Relaxed structures: amorphous SiO2/HfO2 with an oxide layer of 50% Li and 50% Mo

Each slab has the added oxide between SiO2 below and HfO2 above. Learned potentials melted, quenched and relaxed it. DFT then relaxed only its middle, for up to 12 steps.

A slab (Hf24Li4Mo4O110Si24), relaxed in r2SCAN:
166
Lattice="10.5 0 0 0 10.5 0 0 0 29" pbc="T T F"
O 6.931 1.698 5.156
O 6.355 4.455 5.386
O 7.755 9.486 5.38
O 8.863 3.273 5.505
O 6.727 7.056 5.655
O 9.401 7.14 5.743
Si 7.271 3.165 5.8
Si 6.895 0.259 5.957
O 0.881 2.665 5.993
Si 8.002 7.991 6.042
O 5.298 10.439 5.96
O 4.234 6.1 6.07
Si 5.842 5.8 6.201
O 1.516 6.285 6.209
O 3.029 1.208 6.578
Si 10.006 3.238 6.642
O 3.01 3.944 6.6
Si 10.464 6.344 6.749
Si 2.876 5.554 6.794
Si 2.219 2.569 6.912
O 10.113 4.796 7.088
Si 4.367 0.51 7.163
O 7.133 3.147 7.413
O 7.339 0.576 7.516
O 8.03 8.326 7.626
O 6.109 5.636 7.788
O 9.803 2.257 7.961
O 5.075 1.674 8.066
O 4.183 9.731 8.125
O 10.271 7.116 8.173
Si 6.678 1.872 8.283
O 2.779 5.827 8.393
O 1.797 2.549 8.492
Si 8.895 7.682 8.831
O 5.985 7.961 9.046
Si 0.382 2.079 9.162
Si 6.256 6.301 9.302
Si 4.926 9.089 9.408
O 7.973 6.555 9.566
O 0.303 0.57 9.751
O 7.225 2.121 9.765
Si 3.33 5.541 9.851
O 9.229 8.881 9.879
O 4.71 6.312 10.03
O 5.716 10.254 10.242
O 0.118 3.108 10.389
O 3.779 4.068 10.378
O 3.73 8.65 10.389
O 6.465 4.944 10.458
O 1.196 8.695 10.514
Si 10.444 9.693 10.551
O 2.309 6.321 10.863
Si 2.478 7.945 11.067
Si 7.178 2.371 11.348
Si 5.124 4.46 11.318
Li 8.02 5.554 11.311
O 5.744 2.981 11.834
O 8.452 3.283 11.836
Si 6.074 10.273 11.817
Si 10.092 3.151 11.909
O 7.195 0.924 12.079
O 10.135 9.979 12.116
O 6.698 8.837 12.243
O 4.722 0.079 12.683
O 0.229 4.422 12.703
O 4.581 5.134 12.653
O 2.731 8.014 12.663
O 0.078 1.913 12.771
Li 2.929 6.044 12.857
O 7.391 6.421 13.01
Li 4.594 2.057 13.124
Si 0.232 0.405 13.323
O 1.833 0.151 13.547
Mo 6.83 7.835 13.838
Hf 3.362 9.515 13.8
Si 0.794 4.449 14.244
O 5.163 7.559 14.247
Li 5.157 5.544 14.298
O 1.409 5.976 14.354
O 2.063 3.475 14.56
O 7.21 9.74 14.644
O 9.928 0.256 14.679
O 7.775 2.199 14.987
O 0.027 8.147 15.047
O 4.653 2.303 15.14
O 10.005 4.027 15.18
O 4.546 10.159 15.345
Si 1.288 7.258 15.416
O 7.806 7.448 15.415
O 2.658 8.228 15.432
O 3.98 5.029 15.728
Hf 8.982 9.302 15.662
Hf 6.335 0.774 15.915
Mo 3.452 3.413 15.958
Mo 8.506 3.349 16.114
O 7.588 4.843 16.177
O 1.044 6.511 16.824
O 8.028 0.134 16.883
Hf 4.097 9.001 16.921
O 6.81 2.422 17.237
O 2.007 3.259 17.18
O 5.539 7.465 17.229
Hf 7.714 6.581 17.512
O 4.334 3.138 17.63
O 8.749 8.337 17.551
O 5.687 10.219 17.622
O 9.365 3.013 17.668
O 0.032 0.315 17.872
O 3.043 10.202 18.104
O 3.122 7.626 18.185
O 9.153 5.656 18.508
Hf 7.372 9.499 18.489
O 6.3 5.139 18.577
Hf 1.603 6.317 18.665
Hf 6.09 3.206 18.907
O 3.438 5.274 19.005
Hf 5.002 6.696 18.992
Hf 2.756 3.384 19.067
O 7.007 7.626 19.247
Mo 10.223 0.648 19.501
Hf 9.588 4.037 19.482
O 1.045 4.619 19.532
O 8.483 0.057 19.687
Hf 2.626 9.114 19.658
O 0.556 2.324 19.824
O 7.886 3.009 19.942
O 1.103 7.764 19.881
O 4.42 2.681 19.997
O 4.418 8.272 20.108
O 0.929 10.186 20.291
O 2.63 1.132 21.646
O 6.133 1.132 21.645
O 9.628 1.126 21.643
O 2.624 6.381 21.644
O 6.131 6.383 21.641
O 9.633 6.376 21.642
O 2.631 3.657 21.834
O 6.13 3.658 21.832
O 9.63 3.652 21.838
O 2.63 8.907 21.835
O 6.13 8.909 21.833
O 9.632 8.903 21.835
Hf 0.88 2.538 22.127
Hf 4.38 2.541 22.127
Hf 7.879 2.539 22.128
Hf 0.88 7.787 22.128
Hf 4.379 7.793 22.124
Hf 7.879 7.79 22.122
Hf 2.63 5.125 23.226
Hf 6.13 5.126 23.223
Hf 9.63 5.124 23.226
Hf 2.631 10.374 23.227
Hf 6.131 10.375 23.226
Hf 9.63 10.372 23.226
O 0.878 1.164 23.598
O 4.38 1.166 23.598
O 7.881 1.166 23.602
O 0.877 6.414 23.603
O 4.378 6.416 23.594
O 7.88 6.417 23.594
O 7.879 9.224 23.649
O 0.881 3.973 23.653
O 4.381 3.976 23.652
O 7.877 3.976 23.653
O 0.881 9.223 23.654
O 4.381 9.224 23.654

A slab (Hf24Li4Mo4O110Si24), relaxed in r2SCAN:
166
Lattice="10.5 0 0 0 10.5 0 0 0 29" pbc="T T F"
O 0.493 5.216 5.066
O 2.573 7.153 5.254
O 10.473 7.84 5.509
O 10.097 2.412 5.67
Si 1.056 6.641 5.692
O 5.292 7.533 5.774
O 3.752 9.564 5.806
O 7.954 8.522 5.92
Si 0.107 3.94 6.059
O 7.368 5.939 6.134
Si 3.743 7.962 6.106
O 5.491 1.182 6.273
Si 6.806 7.455 6.39
O 10.063 10.273 6.396
O 2.925 1.389 6.545
Si 9.496 8.738 6.462
Si 4.159 0.345 6.699
O 8.011 1.134 6.806
Si 9.605 1.288 6.778
O 1.523 3.655 6.763
O 6.892 3.44 6.927
O 9.396 4.462 6.996
Si 6.64 1.864 7.204
Si 7.82 4.749 7.16
O 1.114 6.364 7.284
Si 2.595 2.684 7.436
O 3.295 7.754 7.671
O 3.906 3.559 7.755
O 6.683 7.696 8.002
O 9.544 8.254 8.023
O 5.128 5.672 8.223
O 4.412 10.347 8.235
O 10.08 1.79 8.272
Si 2.109 6.927 8.416
O 7.615 5.301 8.678
O 6.284 1.548 8.769
O 2.072 2.208 8.872
Si 4.027 4.717 8.876
Si 6.416 6.373 8.886
O 2.72 5.619 9.178
O 0.722 10.225 9.196
Si 0.73 1.359 9.309
Si 0.007 8.756 9.263
Si 5.165 0.618 9.499
O 1.3 7.794 9.48
O 4.669 4.053 10.203
O 4.138 1.519 10.409
O 6.122 6.718 10.424
O 9.548 8.546 10.506
O 5.921 10.074 10.493
O 0.324 1.787 10.798
Si 4.186 2.928 11.271
Si 5.514 6.735 11.91
O 2.888 3.695 11.97
O 3.999 6.144 12.034
Si 9.201 8.916 12.027
Si 6.243 9.531 11.999
O 9.269 0.031 12.131
Si 10.481 1.094 12.217
O 5.144 8.319 12.248
O 7.608 8.671 12.195
Li 3.248 8.033 12.286
O 5.244 2.635 12.459
Si 2.964 5.106 12.831
O 1.187 0.32 12.855
O 1.585 6.006 12.852
O 6.537 6.006 12.904
O 10.151 8.003 12.968
O 6.179 0.223 13.068
O 9.943 2.305 13.209
O 3.661 0.719 13.398
Si 5.123 1.393 13.527
Si 0.945 7.282 13.71
O 2.151 8.403 13.748
O 3.549 4.812 14.292
O 8.816 5.608 14.489
Hf 2.292 10.299 14.475
Mo 7.119 6.137 14.716
O 5.377 1.949 15.014
Mo 10.227 2.434 15.02
O 6.233 7.617 15.029
O 0.572 6.852 15.186
O 1.034 1.28 15.402
O 0.28 4.043 15.409
O 6.244 4.754 15.394
O 8.793 2.162 15.905
O 3.708 10.168 15.871
Hf 4.277 4.636 16.139
O 8.685 9.329 16.071
Li 4.995 8.639 16.198
Hf 9.95 5.768 16.401
O 8.079 6.678 16.512
Hf 4.688 1.189 16.741
O 3.421 2.959 16.756
O 6.136 10.14 16.76
O 3.164 6.012 16.872
O 1.389 9.391 16.851
Li 7.472 3.196 17.086
Mo 7.638 9.357 17.387
O 8.669 4.607 17.811
O 6.151 1.941 17.891
O 5.723 4.942 17.919
O 0.327 6.946 17.91
O 0.753 4.361 17.968
O 6.042 7.905 17.957
O 3.185 0.978 18.342
O 0.719 1.068 18.276
O 8.245 0.219 18.378
Hf 1.953 2.688 18.384
Hf 7.374 6.21 18.392
Mo 1.834 10.039 18.356
Hf 2.12 5.942 18.564
O 8.378 8.129 18.717
O 3.29 8.991 18.852
O 3.094 4.128 19.197
Hf 6.94 1.353 19.579
Hf 9.742 4.165 19.629
O 3.729 6.518 19.638
O 8.616 2.544 19.735
Hf 10.04 7.639 19.703
Hf 4.977 8.182 19.659
Hf 4.896 4.702 19.764
O 0.757 9.414 19.785
Li 10.108 1.295 19.901
O 8.816 5.993 19.907
O 0.859 2.908 20.143
O 6.118 9.915 20.115
O 5.973 3.008 20.245
O 0.939 6.252 20.241
O 6.167 6.375 20.166
O 4.858 1.089 21.84
O 10.109 1.086 21.835
O 4.859 4.593 21.842
O 10.11 4.587 21.832
O 4.858 8.089 21.842
O 10.107 8.086 21.832
O 2.138 1.085 22.039
O 7.388 1.085 22.026
O 2.14 4.584 22.036
O 7.389 4.585 22.027
O 2.139 8.087 22.037
O 7.385 8.083 22.034
Hf 1.026 2.835 22.321
Hf 6.274 2.835 22.317
Hf 1.026 6.335 22.317
Hf 6.271 6.333 22.325
Hf 1.025 9.835 22.32
Hf 6.273 9.835 22.319
Hf 3.613 1.085 23.427
Hf 8.859 1.083 23.418
Hf 3.611 4.585 23.428
Hf 8.861 4.583 23.417
Hf 3.611 8.085 23.429
Hf 8.862 8.082 23.419
O 4.909 2.838 23.794
O 7.715 2.833 23.841
O 10.157 2.838 23.792
O 2.465 6.336 23.848
O 4.908 6.336 23.804
O 7.716 6.331 23.846
O 10.157 6.333 23.789
O 4.91 9.838 23.798
O 7.717 9.836 23.841
O 10.158 9.831 23.792
O 2.466 2.835 23.853
O 2.467 9.836 23.852

A slab (Hf24Li4Mo4O110Si24), relaxed in r2SCAN:
166
Lattice="10.5 0 0 0 10.5 0 0 0 29" pbc="T T F"
O 1.396 0.926 5.257
O 4.021 1.155 5.299
O 2.792 8.955 5.304
O 6.609 2.054 5.453
O 0.823 3.657 5.563
Si 2.76 0.124 5.718
O 9.337 1.757 5.705
O 4.731 3.863 5.828
O 4.261 6.503 5.754
Si 0.438 2.083 5.947
Si 5.057 2.26 5.985
Si 2.963 7.455 6.135
O 1.676 6.366 6.152
O 9.622 5.495 6.364
Si 7.914 2.068 6.458
Si 0.707 5.04 6.501
Si 5.08 5.308 6.553
O 6.716 5.609 6.565
Si 8.201 5.135 7.134
O 8.079 3.522 7.162
O 2.84 0.066 7.337
O 0.707 1.94 7.529
O 7.493 1.018 7.649
O 5.08 1.998 7.598
O 3.342 8.028 7.612
O 5.368 9.921 7.912
O 1.086 4.467 8.014
O 4.499 5.243 8.082
Si 3.788 9.513 8.105
Si 6.01 0.874 8.327
O 8.37 8.355 8.408
O 8.447 5.785 8.591
Si 0.792 3.009 8.732
Si 9.129 7.118 9.228
O 0.216 6.81 9.341
Li 4.419 2.889 9.523
Si 4.329 5.901 9.543
O 10.03 2.498 9.672
O 5.156 7.256 9.661
O 3.761 9.532 9.707
O 8.619 0.082 9.801
O 2.069 3.003 9.81
O 2.767 6.143 9.78
Si 7.963 9.121 9.837
O 5.849 1.334 9.867
O 6.435 9.214 10.355
O 4.983 4.776 10.498
Si 1.34 6.41 10.479
Si 4.909 8.63 10.492
Si 9.216 1.389 10.598
O 8.809 7.948 10.65
O 0.919 4.97 11.147
O 7.932 2.151 11.203
Si 1.823 3.616 11.382
O 1.478 7.718 11.425
Si 6.417 1.588 11.468
O 10.125 0.615 11.685
O 4.087 8.341 11.835
O 5.42 2.768 11.905
O 2.052 10.228 11.946
Si 4.779 4.223 12.048
Li 10.082 8.434 12.011
O 3.175 4.091 12.082
O 1.311 2.386 12.257
Si 2.542 8.699 12.331
O 8.122 6.291 12.441
O 6.302 0.391 12.459
Si 0.997 0.816 12.565
O 5.346 5.079 13.227
O 9.955 8.01 13.725
O 2.301 8.318 13.827
O 7.116 8.767 13.868
Mo 8.832 6.453 14
O 4.347 9.915 14.021
O 0.748 0.508 14.105
O 9.883 5.137 14.072
Mo 6.146 10.068 14.37
Si 5.585 5.63 14.763
O 7.095 6.177 14.894
O 4.502 6.773 15.024
O 7.1 0.927 15.082
Hf 3.624 8.498 15.437
O 1.877 4.334 15.49
Hf 0.052 8.488 15.618
O 5.53 4.417 15.849
O 2.559 1.887 15.909
O 8.102 3.549 15.936
Mo 1.121 1.037 15.971
O 1.742 7.128 15.953
O 9.229 7.144 15.97
O 5.567 9.354 16.045
O 10.303 2.209 16.051
O 1.887 9.666 16.119
O 9.469 10.098 16.325
Hf 8.319 1.654 16.596
Li 7.549 6.864 16.588
Mo 1.834 5.486 16.714
Si 6.818 4.043 16.801
O 3.735 8.281 17.514
O 6.642 2.621 17.599
O 3.33 5.453 17.68
O 0.865 0.623 17.829
O 7.243 5.302 17.755
O 0.385 5.382 17.811
O 7.332 0.23 17.923
O 0.259 8.385 17.927
O 7.242 8.105 17.971
O 3.81 0.225 18.154
Hf 5.495 9.335 18.21
Li 9.192 4.324 18.282
Hf 8.902 9.258 18.346
Hf 2.128 9.397 18.308
O 9.088 2.328 18.619
O 1.943 2.652 19.363
Hf 0.296 1.584 19.54
Hf 6.966 1.614 19.479
Hf 3.741 6.449 19.51
Hf 7.2 6.523 19.467
Hf 0.288 6.663 19.53
O 5.332 7.821 19.512
Hf 3.618 1.626 19.586
O 2.112 7.83 19.566
O 5.308 2.596 19.747
O 9.007 7.765 19.702
O 5.701 0.026 19.919
O 9.188 0.038 19.894
O 9.021 5.302 19.928
O 1.937 0.093 20.001
O 1.977 5.417 20.04
O 5.491 5.392 19.975
O 0.252 1.239 21.6
O 3.762 1.239 21.602
O 7.251 1.24 21.603
O 0.256 6.491 21.6
O 3.76 6.488 21.601
O 7.254 6.49 21.601
O 0.256 3.959 21.789
O 3.758 3.958 21.791
O 7.26 3.96 21.793
O 0.252 9.211 21.803
O 3.756 9.21 21.8
O 7.25 9.209 21.802
Hf 2.008 5.074 22.078
Hf 5.508 5.076 22.078
Hf 9.008 5.074 22.079
Hf 2.004 10.322 22.084
Hf 5.504 10.326 22.09
Hf 9.001 10.323 22.087
Hf 0.254 2.487 23.183
Hf 3.756 2.487 23.185
Hf 7.256 2.488 23.187
Hf 0.253 7.733 23.189
Hf 3.754 7.734 23.189
Hf 7.251 7.734 23.19
O 2.004 1.188 23.556
O 5.505 1.191 23.566
O 9.001 1.188 23.559
O 2.005 3.63 23.603
O 5.507 3.634 23.604
O 9.009 3.632 23.609
O 2.004 6.434 23.556
O 5.505 6.436 23.56
O 9.005 6.436 23.558
O 2.004 8.877 23.612
O 5.501 8.881 23.618
O 9 8.878 23.614

A slab (Hf24Li4Mo4O110Si24), relaxed in r2SCAN:
166
Lattice="10.5 0 0 0 10.5 0 0 0 29" pbc="T T F"
O 1.267 0.123 5.147
O 6.557 0.323 5.341
O 2.345 2.781 5.319
O 0.49 7.967 5.251
O 9.202 10.196 5.388
O 3.813 0.568 5.459
O 9.549 5.747 5.639
O 5.148 8.707 5.748
Si 0.176 9.542 5.719
Si 2.338 1.19 5.776
O 1.743 5.409 5.804
O 7.135 4.186 5.965
O 4.388 4.452 6.032
Si 0.481 6.482 6.037
Si 5.132 10.328 6.004
O 7.004 6.656 6.06
Si 2.765 4.144 6.174
Si 8.097 5.47 6.34
Si 7.849 10.387 6.272
Si 6.256 7.944 6.679
Si 5.749 4.013 6.855
O 7.51 8.94 6.943
O 0.181 9.492 7.333
O 1.971 1.234 7.36
O 5.652 2.505 7.409
O 7.8 0.941 7.534
O 5.297 0.058 7.63
O 0.517 6.892 7.611
O 2.685 3.723 7.744
O 8.501 5.274 7.916
O 5.387 7.601 8.01
Si 6.307 1.23 8.181
O 5.978 4.854 8.246
Si 0.326 8.301 8.401
Si 2.272 2.344 8.489
Si 7.352 5.26 9.038
O 1.629 8.541 9.322
O 9.553 8.184 9.403
O 3.318 1.568 9.487
O 1.132 2.879 9.53
O 7.25 6.798 9.539
Si 5.86 7.618 9.52
O 6.347 1.504 9.767
O 6.151 9.084 10.131
O 7.763 4.458 10.376
O 4.895 6.812 10.53
Si 1.736 8.658 10.936
Si 3.108 1.023 11.014
Si 9.44 7.907 11.01
Si 1.294 3.266 11.111
O 2.507 10.041 11.195
Si 6.085 1.479 11.379
O 2.034 4.706 11.39
O 9.318 6.329 11.394
O 2.47 7.354 11.515
O 0.267 8.616 11.616
O 4.55 0.99 11.721
O 10.315 3.135 11.718
Si 8.087 5.307 11.746
O 8.19 8.581 11.734
Si 6.72 9.184 11.667
O 2.204 2.106 11.795
O 6.873 0.221 12.05
Si 5.33 6.746 12.103
O 6.4 2.766 12.236
Si 2.541 5.958 12.31
O 6.723 5.98 12.288
O 5.659 8.299 12.571
O 4.124 5.937 12.828
O 8.542 4.441 13.027
Si 9.666 3.251 13.2
O 1.757 5.976 13.698
Li 4.677 0.371 13.784
O 8.854 2.06 13.837
O 0.371 3.81 14.133
Hf 6.908 2.692 14.237
O 2.962 10.027 14.341
O 6.053 1.128 14.862
O 5.353 3.905 14.923
Li 3.955 5.198 15.055
Mo 0.786 5.288 15.224
O 10.489 6.841 15.46
O 1.34 1.236 15.78
O 8.273 8.44 15.946
O 0.647 9.17 15.922
Mo 2.22 10.262 15.878
O 7.701 3.689 16.003
O 2.209 4.828 16.142
Li 5.733 0.208 16.431
O 10.214 4.543 16.517
Li 0.589 2.698 16.672
O 3.713 0.446 16.779
Hf 5.79 4.013 16.812
O 3.132 8.335 16.767
Mo 9.719 8.327 16.783
O 4.396 5.367 17.042
Hf 8.666 4.305 17.741
O 6.971 5.495 17.931
O 9.7 6.926 17.925
O 9.713 2.493 18.026
O 4.486 2.868 18.039
O 6.788 10.396 18.037
O 9.549 9.755 18.056
O 1.802 9.89 18.248
O 1.925 2.836 18.255
O 7.156 2.794 18.307
Hf 3.097 4.61 18.367
O 1.96 6.459 18.373
Mo 3.055 8.125 18.495
Hf 8.398 1.034 18.591
Hf 3.256 1.116 18.674
O 4.485 7.193 18.975
O 4.115 9.632 19.066
O 9.9 4.644 19.471
Hf 6.179 6.196 19.698
Hf 0.525 2.843 19.756
Hf 5.819 2.96 19.842
O 4.677 4.699 19.756
Hf 0.434 6.399 19.782
Hf 0.443 9.786 19.826
Hf 5.961 9.93 19.783
O 9.866 1.024 20.03
O 4.73 1.253 20.029
O 1.905 1.136 20.245
O 1.869 4.572 20.216
O 6.848 8.101 20.156
O 9.988 8.091 20.17
O 2.012 8.196 20.195
O 7.245 1.069 20.286
O 7.188 4.55 20.348
O 0.772 2.853 21.909
O 6.018 2.859 21.915
O 0.764 6.357 21.913
O 6.016 6.353 21.9
O 0.765 9.848 21.915
O 6.019 9.849 21.908
O 3.296 2.851 22.108
O 8.545 2.856 22.103
O 3.29 6.353 22.102
O 8.543 6.356 22.112
O 3.293 9.851 22.103
O 8.544 9.857 22.116
Hf 2.181 1.101 22.394
Hf 7.432 1.105 22.399
Hf 2.18 4.602 22.392
Hf 7.429 4.606 22.393
Hf 2.175 8.102 22.397
Hf 7.431 8.104 22.393
Hf 4.764 2.853 23.497
Hf 10.016 2.855 23.492
Hf 4.766 6.352 23.485
Hf 10.014 6.354 23.5
Hf 4.764 9.85 23.49
Hf 10.016 9.854 23.502
O 0.809 1.104 23.865
O 3.618 1.101 23.921
O 6.058 1.102 23.866
O 8.869 1.111 23.927
O 0.809 4.606 23.865
O 3.618 4.604 23.919
O 6.058 4.609 23.865
O 8.867 4.603 23.922
O 0.808 8.105 23.875
O 3.617 8.102 23.917
O 6.057 8.099 23.861
O 8.866 8.105 23.927

A slab (Hf24Li4Mo4O110Si24), relaxed in r2SCAN:
166
Lattice="10.5 0 0 0 10.5 0 0 0 29" pbc="T T F"
O 7.506 3.908 5.041
O 5.923 6.235 5.231
O 10.264 2.8 5.319
Si 8.931 3.667 5.827
Si 6.281 4.722 5.802
O 1.143 0.468 5.949
O 4.933 3.802 5.874
O 3.517 6.931 5.86
O 5.306 8.948 5.873
O 2.437 2.69 5.955
O 9.44 5.187 6.137
Si 5.055 7.336 6.097
O 4.754 1.205 6.167
Si 0.943 2.064 6.234
O 1.452 8.335 6.355
Si 3.985 2.627 6.504
O 1.377 5.684 6.68
Si 4.836 10.209 6.831
Si 2.263 7.018 6.863
Si 1.723 9.815 6.934
O 8.547 2.899 7.21
O 6.855 5.044 7.292
O 3.308 9.922 7.259
Si 10.419 5.594 7.359
O 5.298 7.05 7.684
O 0.447 2.175 7.804
O 3.798 2.827 8.108
O 10.167 6.987 8.135
O 5.816 10.239 8.137
Si 6.586 6.3 8.276
O 7.691 7.498 8.341
Si 9.658 3 8.389
O 2.628 7.058 8.443
O 1.031 9.946 8.355
O 10.247 4.505 8.541
Si 9.071 7.572 9.15
Si 6.056 0.345 9.635
O 9.452 9.057 9.589
O 5.626 1.915 9.66
Si 4.155 2.62 9.709
O 8.86 2.593 9.713
O 6.533 5.667 9.754
Si 0.468 9.569 9.778
Si 2.466 7.262 10.033
O 7.472 0.07 10.378
O 8.948 6.616 10.441
O 1.275 8.302 10.407
O 4.134 4.03 10.5
O 3.829 7.952 10.519
O 0.559 0.468 10.554
O 3.166 1.671 10.632
O 5.082 10.11 10.664
O 2.359 5.887 10.882
Si 7.616 5.872 10.95
Si 8.578 2.98 11.269
O 8.068 4.458 11.532
Si 4.246 9.107 11.536
Si 3.394 4.889 11.686
Si 0.089 1.14 11.948
O 10.08 2.713 11.884
Si 7.774 0.39 11.977
O 7.536 2.008 11.998
O 6.916 6.798 12.038
Si 2.967 1.167 12.188
O 3.153 10.031 12.284
O 9.354 0.185 12.352
O 4.582 5.672 12.503
O 1.445 1.296 12.775
O 2.53 4.065 12.762
Li 0.628 4.241 12.771
O 4.923 8.327 12.784
Si 5.588 6.841 12.94
O 6.923 10.12 13.073
O 3.889 1.914 13.271
O 10.002 5.556 13.481
O 8.784 8.023 14.185
O 2.771 7.18 14.254
O 6.167 6.972 14.431
Li 3.707 8.937 14.377
O 9.303 1.86 14.576
Mo 3.053 3.084 14.646
Mo 9.482 6.513 14.817
Hf 6.927 9.126 14.825
O 2.103 4.648 15.322
O 2.048 1.952 15.385
O 4.404 3.251 15.673
O 8.205 5.539 15.695
O 5.131 9.196 15.692
Mo 2.667 6.436 15.807
O 0.444 6.788 15.791
O 7.842 0.021 15.964
O 4.372 5.925 16.061
Mo 8.838 1.676 16.186
Hf 6.391 6.361 16.397
O 7.621 8.037 16.508
O 7.476 2.729 16.588
O 2.773 7.979 16.791
O 9.982 2.945 16.978
Hf 4.311 9.1 17.687
O 9.411 0.349 17.81
O 6.563 5.03 17.946
O 2.314 5.554 17.865
O 5.689 7.422 17.982
Hf 7.89 9.408 18.016
O 2.914 10.473 18.003
Li 3.981 3.69 18.076
O 9.678 5.425 18.071
O 6.1 10.227 18.148
Hf 0.874 4.122 18.224
Hf 8.27 3.919 18.271
O 2.209 2.775 18.527
Li 1.355 9.402 18.597
O 4.649 2.345 19.197
O 8.115 7.762 19.227
O 7.68 2.339 19.319
O 3.73 8.111 19.346
O 10.017 3.123 19.419
O 0.826 7.75 19.368
Hf 2.889 1.204 19.536
Hf 6.185 6.296 19.57
Hf 2.582 6.603 19.594
Hf 6.072 1.137 19.665
Hf 9.62 1.232 19.682
Hf 9.737 6.636 19.658
O 0.932 0.31 20.014
O 4.436 5.432 20.032
O 0.933 5.207 20.091
O 7.928 5.196 20.081
O 8.001 10.403 20.058
O 4.453 0.001 20.223
O 2.679 6.438 21.743
O 6.177 6.442 21.742
O 9.683 6.438 21.746
O 2.681 1.19 21.759
O 6.181 1.194 21.759
O 9.682 1.189 21.76
O 2.68 3.908 21.943
O 6.182 3.913 21.945
O 9.684 3.908 21.941
O 2.68 9.163 21.95
O 9.68 9.163 21.95
O 6.182 9.167 21.953
Hf 0.933 5.025 22.224
Hf 4.431 5.024 22.224
Hf 7.934 5.025 22.222
Hf 0.931 10.277 22.241
Hf 4.431 10.277 22.241
Hf 7.932 10.278 22.243
Hf 2.681 2.44 23.341
Hf 6.183 2.442 23.34
Hf 9.683 2.443 23.34
Hf 2.68 7.684 23.332
Hf 6.18 7.685 23.332
Hf 9.68 7.686 23.333
O 0.934 1.143 23.717
O 4.432 1.143 23.716
O 7.932 1.145 23.718
O 0.934 6.389 23.701
O 4.429 6.388 23.7
O 7.929 6.39 23.696
O 0.931 3.587 23.759
O 4.43 3.586 23.757
O 7.934 3.587 23.755
O 0.929 8.83 23.763
O 4.429 8.829 23.761
O 7.931 8.831 23.765
